Relaxed structures: P41212 Ti5Si4(100) on R-3m NaTmS2(0001)

1 cell of Ti5Si4(100) on 6 of NaTmS2(0001), with [010] along [1-100]; the film is strained by +1.0% and −3.8% in the plane and +0.7% along its normal. The learned potential PET-MAD placed the film on the substrate, for up to three pairs of terminations. DFT then relaxed up to 6 Å on each side of the interface, with the rest of the substrate held and the rest of the film rigid, and the same atoms of each slab alone.

The strained slab of P41212 Ti5Si4(100) alone (32 Si and 40 Ti atoms), relaxed in r2SCAN+rVV10:
72
Lattice="-5.844 -3.374 0 5.844 -10.1222 0 0 0 25.92" pbc="T T F"
Ti -0.76 -9.638 6.568
Si -4.091 -5.831 6.612
Si 0.726 -4.547 6.661
Ti -1.874 -4.811 6.763
Si -0.084 -12.019 7.032
Ti 3.075 -8.833 6.999
Si -1.683 -7.364 7.354
Si 3.064 -11.533 7.525
Ti 2.553 -5.992 7.727
Si 0.765 -8.145 7.867
Ti -0.585 -2.689 7.884
Ti -4.145 -3.698 8.09
Si -1.407 -10.795 8.668
Ti -0.038 -5.86 8.769
Ti 4.604 -9.941 8.939
Ti 1.196 -10.58 9.019
Ti -3.476 -6.543 9.12
Si -1.96 -4.374 9.258
Ti -1.213 -8.555 9.908
Ti 2.26 -7.801 9.864
Si 0.293 -1.643 9.923
Ti -2.384 -2.09 10.118
Si 0.888 -12.843 10.313
Si 1.868 -5.315 10.314
Si -1.496 -6.061 10.882
Si 3.116 -9.883 10.977
Ti -0.914 -11.355 11.159
Si 0.822 -9.253 11.344
Ti -3.499 -4.494 11.291
Ti -0.119 -3.736 11.257
Si 3.078 -6.531 11.992
Ti 1.646 -11.526 12.264
Ti -2.974 -7.437 12.322
Ti 0.454 -6.774 12.314
Ti -0.652 -0.658 12.269
Si -2.171 -2.819 12.593
Ti -0.649 -9.575 13.288
Ti 2.858 -8.745 13.333
Si -4.507 -5.613 13.252
Ti -1.826 -5.143 13.444
Si 0.717 -4.535 13.614
Si -0.266 -12.073 13.697
Si 3.179 -11.272 14.26
Si -1.464 -7.465 14.289
Ti 2.567 -5.989 14.468
Ti -4.075 -3.482 14.593
Si 0.826 -8.078 14.707
Ti -0.692 -2.742 14.653
Si -1.44 -10.815 15.381
Ti -3.544 -6.564 15.525
Ti -0.049 -5.853 15.608
Ti 1.19 -10.564 15.717
Ti 4.624 -9.905 15.716
Si -2.078 -4.412 15.93
Ti -1.168 -8.589 16.636
Si 0.402 -1.622 16.555
Ti 2.274 -7.746 16.692
Ti -2.355 -2.068 16.78
Si 1.942 -5.225 16.916
Si 0.934 -12.79 16.993
Si -1.674 -6.16 17.57
Ti -0.192 -3.832 17.702
Si 3.111 -9.852 17.794
Ti -0.897 -11.308 17.919
Ti -3.444 -4.402 18.115
Si 0.787 -9.334 18.215
Ti 0.574 -6.561 18.598
Si 3.151 -6.239 18.695
Ti -0.557 -0.689 18.7
Ti -3.459 -7.228 18.926
Ti 1.777 -11.687 19.019
Si -1.88 -2.787 19.334

The interface (18 Na, 36 S, 32 Si, 40 Ti and 18 Tm atoms), relaxed in r2SCAN+rVV10:
144
Lattice="-5.844 -3.374 0 5.844 -10.1222 0 0 0 48" pbc="T T F"
Na 1.922 -10.137 6.916
Na -0.026 -6.763 6.916
Na -1.974 -3.389 6.916
S -0.002 -11.246 8.34
S -1.95 -7.872 8.34
S 1.944 -7.875 8.288
S -3.898 -4.498 8.34
S -0.004 -4.501 8.288
S -1.952 -1.127 8.288
Tm 3.909 -8.991 9.831
Tm 1.961 -5.617 9.831
Tm 0.013 -2.243 9.831
Tm 1.926 -12.383 9.875
Tm -0.022 -9.009 9.875
Tm -1.97 -5.635 9.875
S 1.964 -10.111 11.387
S 3.878 -6.758 11.392
S 0.016 -6.737 11.387
S -1.932 -3.363 11.387
S 1.93 -3.384 11.392
S -0.018 -0.01 11.392
Na 0 -11.247 13.172
Na -1.948 -7.873 13.172
Na 1.948 -7.873 13.172
Na -3.896 -4.499 13.172
Na 0 -4.499 13.172
Na -1.948 -1.125 13.172
S 0 -8.998 14.957
S 3.896 -8.998 14.957
S -1.948 -5.623 14.957
S 1.948 -5.623 14.957
S -3.896 -2.249 14.957
S 0 -2.249 14.957
Tm 1.948 -10.122 16.447
Tm 0 -6.748 16.447
Tm 3.896 -6.748 16.447
Tm -1.948 -3.374 16.447
Tm 1.948 -3.374 16.447
Tm 0 0 16.447
S 0 -11.247 17.937
S -1.948 -7.873 17.937
S 1.948 -7.873 17.937
S -3.896 -4.499 17.937
S 0 -4.499 17.937
S -1.948 -1.125 17.937
Na 0 -8.998 19.722
Na 3.896 -8.998 19.722
Na -1.948 -5.623 19.722
Na 1.948 -5.623 19.722
Na -3.896 -2.249 19.722
Na 0 -2.249 19.722
S -0.005 -6.776 21.428
S 1.929 -3.344 21.446
S 3.927 -6.803 21.495
S -0.006 -13.457 21.61
S 1.994 -10.143 21.607
S -2.015 -3.324 21.566
Tm -2.017 -7.913 22.941
Tm 0 -4.53 22.937
Tm 1.915 -7.803 22.962
Tm -3.926 -4.555 23.028
Tm 0.02 -11.196 23.069
Tm -1.9 -1.123 23.125
S -0.081 -8.894 24.432
S -1.936 -5.738 24.374
S 1.914 -5.631 24.414
S 0.028 -2.331 24.434
S 4.003 -8.916 24.635
S 1.9 -12.293 24.788
Na 1.851 -9.66 25.803
Na -1.968 -3.721 25.794
Na 0.063 -6.648 26.266
Ti 4.721 -9.14 27.124
Si -1.15 -1.53 27.172
Ti 2.15 -11.898 27.539
Si 3.233 -7.22 28.23
Ti -4.8 -4.51 28.27
Ti -0.138 -10.023 28.454
Si 2.476 -9.477 28.523
Ti -1.067 -3.516 28.766
Si 1.654 -3.504 28.825
Si 0.234 -12.404 29.26
Si -1.054 -6.308 29.272
Ti 4.312 -10.948 29.644
Ti 1.061 -7.667 29.642
Ti -2.411 -8.627 29.84
Si -3.322 -3.008 29.78
Si 0.39 -2.271 30.474
Ti 1.737 -10.811 30.621
Ti 4.074 -8.187 30.692
Ti 0.499 -4.784 30.731
Ti -2.884 -5.436 30.827
Si -0.258 -9.39 30.982
Si 2.041 -6.631 31.661
Ti -1.798 -2.635 31.7
Ti -5.32 -3.419 31.75
Ti -0.641 -7.078 31.879
Si 3.628 -10.247 32.127
Si -3.212 -7.709 32.093
Si 0.23 -11.034 32.659
Si -0.976 -4.75 32.767
Ti 1.61 -8.71 33.028
Ti 0.836 -2.846 32.963
Ti -1.759 -9.475 33.064
Si -3.274 -4.137 33.124
Si -1.017 -1.383 33.782
Ti 2.203 -11.747 34.104
Ti 4.619 -9.037 34.112
Ti -2.449 -6.378 34.054
Ti 1.097 -5.632 34.059
Si -0.422 -7.793 34.383
Si 3.085 -7.213 35.042
Ti -4.744 -4.427 35.078
Ti -1.237 -3.597 35.123
Ti -0.077 -10.117 35.234
Si 2.471 -9.507 35.404
Si 1.469 -3.558 35.492
Si -0.909 -6.132 36.045
Si 0.308 -12.415 36.064
Ti 4.325 -10.95 36.274
Ti -2.322 -8.466 36.381
Ti 1.055 -7.727 36.453
Si -3.261 -2.925 36.493
Si 0.265 -2.321 37.169
Ti 4.037 -8.177 37.318
Ti 1.785 -10.797 37.455
Ti -2.926 -5.465 37.453
Ti 0.515 -4.772 37.522
Si -0.322 -9.422 37.727
Ti -5.175 -3.46 38.295
Si 2.129 -6.637 38.396
Ti -1.913 -2.559 38.509
Ti -0.623 -7.05 38.57
Si -3.172 -7.673 38.774
Si 3.886 -10.18 38.858
Si 0.064 -11.18 39.328
Ti 1.492 -8.851 39.508
Si -1.055 -4.678 39.588
Ti 0.783 -2.792 39.676
Ti -1.656 -9.405 39.908
Si -3.374 -4.272 39.924
Ti 1.118 -5.597 40.478
Ti -2.384 -6.561 40.79
Si -0.158 -7.721 41.103

The strained slab of P41212 Ti5Si4(100) alone (32 Si and 40 Ti atoms), relaxed in r2SCAN+rVV10:
72
Lattice="-5.844 -3.374 0 5.844 -10.1222 0 0 0 28" pbc="T T F"
Si -1.24 -1.612 6.903
Ti 4.71 -9.229 7.282
Ti 2.124 -11.744 7.577
Ti -4.896 -4.506 8.141
Si 3.249 -7.201 8.168
Ti -0.126 -10.054 8.379
Si 2.441 -9.408 8.483
Ti -1.02 -3.568 8.559
Si 1.653 -3.486 8.74
Si -1.114 -6.324 9.216
Si 0.247 -12.422 9.28
Ti 4.289 -10.967 9.486
Ti 1.022 -7.602 9.538
Si -3.297 -3.039 9.653
Ti -2.408 -8.611 9.763
Si 0.351 -2.279 10.358
Ti 1.741 -10.829 10.554
Ti 4.059 -8.179 10.624
Ti 0.476 -4.786 10.63
Ti -2.918 -5.441 10.746
Si -0.257 -9.384 10.893
Si 2.03 -6.628 11.573
Ti -1.816 -2.638 11.614
Ti -5.337 -3.44 11.683
Ti -0.649 -7.082 11.807
Si 3.633 -10.253 12.029
Si -3.227 -7.71 12.012
Si 0.221 -11.035 12.581
Si -0.991 -4.752 12.675
Ti 1.605 -8.709 12.946
Ti 0.818 -2.847 12.866
Ti -1.769 -9.478 12.976
Si -3.286 -4.14 13.039
Si -1.03 -1.385 13.697
Ti 2.19 -11.75 14.019
Ti 4.606 -9.039 14.027
Ti -2.462 -6.38 13.969
Ti 1.084 -5.634 13.974
Si -0.435 -7.796 14.298
Si 3.073 -7.215 14.957
Ti -4.757 -4.429 14.993
Ti -1.249 -3.599 15.038
Ti -0.089 -10.12 15.149
Si 2.458 -9.509 15.319
Si 1.456 -3.561 15.407
Si 0.296 -12.418 15.979
Si -0.921 -6.134 15.96
Ti 4.312 -10.953 16.189
Ti -2.335 -8.468 16.296
Ti 1.043 -7.73 16.368
Si -3.273 -2.928 16.408
Si 0.253 -2.323 17.084
Ti 4.024 -8.18 17.233
Ti 1.773 -10.8 17.37
Ti -2.939 -5.468 17.368
Ti 0.503 -4.774 17.437
Si -0.334 -9.424 17.642
Ti -5.188 -3.463 18.21
Si 2.117 -6.639 18.311
Ti -1.926 -2.562 18.424
Ti -0.635 -7.053 18.485
Si -3.185 -7.676 18.689
Si 3.874 -10.183 18.773
Si 0.052 -11.183 19.243
Ti 1.48 -8.854 19.423
Si -1.067 -4.681 19.503
Ti 0.771 -2.795 19.591
Ti -1.669 -9.408 19.824
Si -3.386 -4.275 19.839
Ti 1.106 -5.6 20.393
Ti -2.396 -6.564 20.705
Si -0.17 -7.724 21.018

The interface (18 Na, 36 S, 32 Si, 40 Ti and 18 Tm atoms), relaxed in r2SCAN+rVV10:
144
Lattice="-5.844 -3.374 0 5.844 -10.1222 0 0 0 46.08" pbc="T T F"
Na 1.922 -10.137 6.54
Na -0.026 -6.763 6.54
Na -1.974 -3.389 6.54
S 1.944 -7.875 7.913
S -0.004 -4.501 7.913
S -1.952 -1.127 7.913
S -0.002 -11.246 7.964
S -1.95 -7.872 7.964
S -3.898 -4.498 7.964
Tm 1.926 -12.383 9.5
Tm -0.022 -9.009 9.5
Tm 3.909 -8.991 9.455
Tm -1.97 -5.635 9.5
Tm 1.961 -5.617 9.455
Tm 0.013 -2.243 9.455
S 1.964 -10.111 11.011
S 3.878 -6.758 11.017
S 0.016 -6.737 11.011
S -1.932 -3.363 11.011
S 1.93 -3.384 11.017
S -0.018 -0.01 11.017
Na 0 -11.247 12.797
Na -1.948 -7.873 12.797
Na 1.948 -7.873 12.797
Na -3.896 -4.499 12.797
Na 0 -4.499 12.797
Na -1.948 -1.125 12.797
S 0 -8.998 14.581
S 3.896 -8.998 14.581
S -1.948 -5.623 14.581
S 1.948 -5.623 14.581
S -3.896 -2.249 14.581
S 0 -2.249 14.581
Tm 1.948 -10.122 16.072
Tm 0 -6.748 16.072
Tm 3.896 -6.748 16.072
Tm -1.948 -3.374 16.072
Tm 1.948 -3.374 16.072
Tm 0 0 16.072
S 0 -11.247 17.562
S -1.948 -7.873 17.562
S 1.948 -7.873 17.562
S -3.896 -4.499 17.562
S 0 -4.499 17.562
S -1.948 -1.125 17.562
Na 0 -8.998 19.346
Na 3.896 -8.998 19.346
Na -1.948 -5.623 19.346
Na 1.948 -5.623 19.346
Na -3.896 -2.249 19.346
Na 0 -2.249 19.346
S 1.952 -10.067 21.125
S -5.839 -3.378 21.053
S -1.886 -3.413 21.094
S -1.947 -10.082 21.167
S -0.042 -6.776 21.247
S 1.929 -3.448 21.159
Tm -3.88 -4.546 22.462
Tm -1.897 -1.107 22.533
Tm -0.003 -11.227 22.589
Tm 1.982 -7.845 22.696
Tm -0.015 -4.52 22.727
Tm -1.981 -7.891 22.758
S -3.858 -2.31 23.77
S 3.987 -8.97 24.09
S 1.943 -5.627 24.119
S -2.103 -5.581 24.195
S 0.074 -9.049 24.331
S -0.094 -2.26 24.275
Na 2.339 -10.462 25.278
Na -0.076 -6.548 25.57
Na -4.084 -4.026 25.637
Ti -0.582 -2.738 26.867
Si 0.488 -11.956 26.955
Ti 0.329 -9.474 27.038
Ti 3.844 -8.708 27.363
Si 1.028 -4.59 27.468
Ti -3.207 -5.978 27.624
Ti 2.705 -11.465 28.111
Si -1.042 -7.493 28.098
Ti 1.493 -6.974 28.283
Si -1.792 -9.756 28.361
Ti -5.328 -3.887 28.45
Si -2.474 -3.749 28.502
Si 1.863 -9.311 29.082
Si 0.621 -3.031 29.173
Ti 0.076 -11.209 29.422
Ti -3.184 -7.97 29.492
Ti -0.708 -5.393 29.543
Si 4.166 -9.987 29.594
Si -3.87 -2.537 30.222
Ti -0.148 -8.439 30.496
Ti 3.35 -7.709 30.45
Ti -3.647 -5.005 30.523
Ti -1.289 -2.313 30.604
Si 1.345 -6.283 30.823
Ti -0.173 -13.011 31.52
Ti 2.152 -10.44 31.533
Si -2.155 -6.868 31.465
Ti 1.004 -3.944 31.692
Si -0.575 -10.505 31.925
Si -1.55 -4.577 31.875
Si 1.851 -7.919 32.482
Si 0.665 -1.622 32.565
Ti -3.375 -3.108 32.737
Ti -2.587 -8.966 32.848
Ti -0.13 -6.34 32.892
Si -1.63 -1.019 32.928
Si 0.626 -11.761 33.585
Ti 0.418 -9.293 33.915
Ti 3.846 -8.629 33.907
Ti -3.104 -5.888 33.863
Ti -0.806 -3.26 33.858
Si 1.221 -4.675 34.186
Si -1.135 -7.458 34.817
Ti 2.746 -11.46 34.874
Ti -5.436 -3.871 34.918
Ti 1.564 -6.998 34.991
Si -1.731 -9.757 35.185
Si -2.728 -3.841 35.304
Si 1.948 -9.305 35.843
Si 0.764 -3.023 35.867
Ti 0.115 -11.213 36.056
Ti -0.686 -5.345 36.21
Si 4.222 -9.943 36.278
Ti -3.123 -7.978 36.277
Si -3.955 -2.602 36.942
Ti -0.172 -8.439 37.095
Ti 3.42 -7.69 37.197
Ti -1.304 -2.377 37.164
Ti -3.657 -5.024 37.386
Si 1.32 -6.311 37.475
Ti 2.284 -10.495 38.065
Ti -0.266 -12.981 38.301
Si -2.065 -6.873 38.272
Ti 1.061 -3.997 38.446
Si -0.335 -10.458 38.624
Si -1.444 -4.472 38.705
Si 1.731 -8.089 39.101
Ti 3.185 -5.826 39.164
Si 0.52 -1.649 39.344
Ti -3.466 -3.05 39.397
Ti 0.017 -6.35 39.585
Si -1.756 -1.18 39.592

The strained slab of P41212 Ti5Si4(100) alone (32 Si and 40 Ti atoms), relaxed in r2SCAN+rVV10:
72
Lattice="-5.844 -3.374 0 5.844 -10.1222 0 0 0 25.92" pbc="T T F"
Si 0.423 -12.035 6.515
Ti 0.471 -9.542 6.886
Ti -0.767 -2.75 7.006
Ti 3.783 -8.754 7.18
Si 0.964 -4.56 7.196
Ti -3.288 -5.91 7.327
Si -1.049 -7.48 7.706
Ti 2.595 -11.471 7.788
Ti 1.48 -6.993 7.979
Si -1.776 -9.757 8.072
Ti -5.318 -3.879 8.179
Si -2.572 -3.759 8.35
Si 1.867 -9.32 8.907
Si 0.666 -3.039 8.99
Ti 0.066 -11.242 9.105
Ti -3.164 -7.97 9.195
Ti -0.723 -5.391 9.244
Si 4.146 -10.048 9.339
Si -3.89 -2.529 9.985
Ti -0.175 -8.437 10.203
Ti 3.364 -7.711 10.183
Ti -3.643 -5.003 10.307
Ti -1.293 -2.336 10.361
Si 1.341 -6.292 10.538
Si -2.148 -6.884 11.194
Ti -0.182 -13.023 11.259
Ti 2.155 -10.452 11.303
Ti 1.019 -3.962 11.442
Si -0.561 -10.511 11.649
Si -1.534 -4.592 11.615
Si 1.854 -7.932 12.225
Si 0.668 -1.635 12.308
Ti -3.372 -3.122 12.48
Ti -2.584 -8.979 12.591
Ti -0.126 -6.353 12.634
Si -1.627 -1.032 12.671
Si 0.63 -11.774 13.328
Ti 3.849 -8.642 13.65
Ti -3.101 -5.901 13.606
Ti -0.802 -3.273 13.6
Ti 0.422 -9.306 13.658
Si 1.224 -4.688 13.929
Ti 2.749 -11.473 14.617
Si -1.132 -7.471 14.56
Ti 1.568 -7.011 14.733
Ti -5.433 -3.884 14.661
Si -1.728 -9.77 14.928
Si -2.725 -3.854 15.047
Si 1.951 -9.318 15.586
Si 0.767 -3.036 15.61
Ti 0.119 -11.226 15.799
Si 4.225 -9.956 16.021
Ti -3.12 -7.991 16.02
Ti -0.683 -5.358 15.953
Si -3.951 -2.615 16.685
Ti -0.169 -8.452 16.838
Ti 3.423 -7.703 16.94
Ti -1.3 -2.39 16.907
Ti -3.654 -5.037 17.128
Si 1.324 -6.324 17.218
Ti 2.288 -10.508 17.807
Ti -0.263 -12.994 18.044
Si -2.061 -6.886 18.014
Ti 1.064 -4.01 18.189
Si -0.332 -10.471 18.366
Si -1.441 -4.485 18.448
Si 1.734 -8.102 18.844
Ti 3.188 -5.839 18.906
Ti -3.462 -3.063 19.14
Si 0.524 -1.663 19.087
Ti 0.02 -6.363 19.328
Si -1.752 -1.193 19.335
